Relaxed surfaces of Ta18W12In5Tl (Pmm2)

Miller indices refer to the conventional cell with roughly a = 3.2 Å, b = 3.2 Å, c = 63.9 Å. A slab's termination, or an adsorbate's site, needn't be the most stable one. Unless it was free, the lattice is the bulk crystal's, which may come from another functional.

A (001) slab (5 In, 18 Ta, 1 Tl and 12 W atoms), relaxed in r2SCAN with the first 32 atoms held:
36
Lattice="3.2425 0 0 0 3.2407 0 0 0 76.1486" pbc="T T F"
In 1.621 1.62 12.812
Ta 0 0 14.761
W 1.621 1.62 16.25
Ta 0 0 17.877
W 1.621 1.62 19.503
Ta 0 0 21.062
Ta 1.621 1.62 22.806
W 0 0 24.367
Ta 1.621 1.62 25.989
W 0 0 27.609
Ta 1.621 1.62 29.17
Ta 0 0 30.92
W 1.621 1.62 32.48
Ta 0 0 34.102
W 1.621 1.62 35.724
Ta 0 0 37.285
Ta 1.621 1.62 39.035
W 0 0 40.595
Ta 1.621 1.62 42.217
W 0 0 43.84
Ta 1.621 1.62 45.4
Ta 0 0 47.15
W 1.621 1.62 48.711
Ta 0 0 50.331
W 1.621 1.62 51.952
Ta 0 0 53.513
Ta 1.621 1.62 55.258
W 0 0 56.817
Ta 1.621 1.62 58.443
W 0 0 60.071
Ta 1.621 1.62 61.561
In 0 0 63.522
Tl 1.621 0 7.604
In 0 1.62 10.144
In 1.621 0 66.203
In 0 1.62 68.637

A (113) slab (25 In, 90 Ta, 5 Tl and 60 W atoms), relaxed in r2SCAN with the first 98 atoms held:
180
Lattice="4.5843 0 0 -2.296 64.4088 0 0 0 29.4302" pbc="T T F"
Ta 2.291 15.51 11.795
W -0.004 58.761 11.829
Ta -0.001 17.245 11.982
In 1.144 28.297 12.016
In 2.29 38.961 12.008
Ta 2.288 60.374 12.002
W 2.291 18.795 12.148
Ta -0.003 40.899 12.216
W -0.004 61.987 12.175
Ta -0.001 20.411 12.322
In 3.436 30.731 12.277
Ta 2.288 63.539 12.342
W 2.29 42.379 12.375
Ta 2.292 0.87 12.529
W 2.291 22.031 12.496
Ta -0.003 43.997 12.549
Tl 1.144 33.507 12.575
W 0 2.421 12.695
Ta -0.001 23.512 12.655
W 2.29 45.614 12.723
Ta 2.292 4.034 12.868
In 2.291 25.461 12.864
In -1.148 36.153 12.859
Ta -0.003 47.163 12.889
W 0 5.648 13.042
Ta 2.29 48.898 13.075
Ta 2.292 7.198 13.208
W -0.003 50.45 13.242
Ta 0 8.938 13.395
Ta 2.29 52.062 13.415
W 2.292 10.49 13.562
W -0.003 53.673 13.588
Ta 0 12.102 13.735
Ta 2.29 55.225 13.755
W 2.292 13.713 13.908
Ta -0.003 56.966 13.941
Ta 0 15.266 14.074
W 2.29 58.516 14.108
Ta 2.292 17.001 14.261
In 3.438 28.052 14.295
In -0.001 38.716 14.287
Ta -0.003 60.13 14.281
W 0 18.55 14.427
Ta 2.291 40.654 14.495
W 2.29 61.742 14.454
Ta 2.292 20.167 14.601
In 1.145 30.486 14.556
Ta -0.003 63.294 14.621
W -0.001 42.135 14.654
Ta 0.001 0.625 14.808
W 0 21.786 14.775
Ta 2.291 43.752 14.828
Ta 2.292 23.268 14.934
Tl -1.147 33.263 14.854
W 2.293 2.177 14.974
W -0.001 45.369 15.002
Ta 0.001 3.789 15.148
In 0 25.217 15.143
In 1.145 35.908 15.138
Ta 2.291 46.919 15.168
W 2.293 5.403 15.321
Ta -0.001 48.654 15.354
Ta 0.001 6.953 15.487
W 2.291 50.206 15.521
Ta 2.293 8.694 15.674
Ta -0.001 51.818 15.694
W 0.001 10.246 15.841
W 2.291 53.429 15.867
Ta 2.293 11.857 16.014
Ta -0.001 54.981 16.034
W 0.001 13.469 16.187
Ta 2.291 56.721 16.221
Ta 2.293 15.021 16.354
W -0.001 58.272 16.387
Ta 0.001 16.756 16.54
In 1.147 27.808 16.574
In 2.292 38.472 16.566
Ta 2.291 59.885 16.56
W 2.293 18.305 16.706
W -0.001 61.498 16.733
In 3.439 30.242 16.835
Ta 0 40.409 16.774
Ta 0.001 19.922 16.88
W 2.292 41.89 16.933
Ta 2.291 63.049 16.9
Ta 2.295 0.381 17.087
W 2.293 21.541 17.054
Tl 1.147 33.018 17.133
Ta 0 43.508 17.107
Ta 0.001 23.023 17.213
W 0.003 1.932 17.253
W 2.292 45.124 17.281
Ta 2.295 3.545 17.427
In 2.293 24.972 17.422
In -1.145 35.663 17.417
Ta 0 46.674 17.447
W 0.003 5.158 17.6
Ta 2.292 48.409 17.633
In 2.292 40.666 6.17
Ta 0.008 41.595 7.774
W 2.299 43.059 7.819
In 2.227 38.265 7.926
Ta 0.003 44.594 8.084
W 2.289 46.196 8.228
Ta -0.004 47.678 8.38
Ta 2.29 49.458 8.575
W -0.003 50.964 8.742
Ta 2.29 52.562 8.948
W -0.002 54.17 9.093
Ta 2.289 55.683 9.251
Ta -0.004 57.492 9.446
W 2.288 59.001 9.61
In -0.061 39.313 9.698
Ta 2.281 41.228 9.766
Ta -0.004 60.611 9.814
W 2.289 62.226 9.956
W -0.004 42.696 10.117
Ta -0.003 63.74 10.121
Tl -0.974 34.234 10.161
Ta 0 1.146 10.316
Ta 2.29 44.302 10.291
In 1.232 36.56 10.439
W 2.292 2.66 10.476
W -0.002 45.905 10.454
Ta 2.29 47.449 10.618
Ta 0 4.271 10.681
W 2.292 5.888 10.824
Ta -0.003 49.159 10.804
Ta 0 7.402 10.987
W 2.29 50.709 10.967
Ta -0.003 52.32 11.147
Ta 2.293 9.222 11.184
W 0 10.744 11.345
W 2.29 53.931 11.311
Ta 2.291 12.352 11.544
Ta -0.003 55.487 11.478
W 0 13.979 11.675
Ta 2.289 57.204 11.663
Ta 2.294 6.714 17.765
W -0.001 49.942 17.753
Ta 2.29 51.567 17.884
Ta 0.002 8.429 17.951
W 2.294 9.984 18.116
W -0.002 53.174 18.083
Ta 2.291 54.697 18.245
Ta 0.002 11.593 18.28
Ta -0.001 56.517 18.441
W 2.294 13.203 18.462
Ta 0.002 14.751 18.621
W 2.292 58.03 18.605
Ta -0.001 59.648 18.748
Ta 2.294 16.455 18.812
In 3.495 27.334 18.757
W -0.001 17.998 18.978
W 2.291 61.259 18.952
Ta 2.29 19.594 19.137
Ta -0.001 62.773 19.113
In 1.215 29.557 19.209
Ta 0.002 0.178 19.308
W -0.007 21.207 19.342
W 2.295 1.692 19.473
Ta 2.274 22.663 19.537
Ta 0.003 3.307 19.615
Tl -1.088 31.903 19.648
W 2.295 4.916 19.819
In -0.02 24.528 19.829
Ta 0.002 6.423 19.983
Ta 2.293 8.229 20.179
W 0.001 9.741 20.337
Ta 2.294 11.341 20.481
W 0.002 12.939 20.689
Ta 2.295 14.439 20.859
Ta 0.003 16.198 21.055
W 2.29 17.668 21.217
Ta -0.005 19.278 21.356
In 3.527 28.83 21.438
W 2.28 20.801 21.54
In 1.289 26.795 21.461
Ta -0.021 22.203 21.782
In 2.311 24.068 22.22
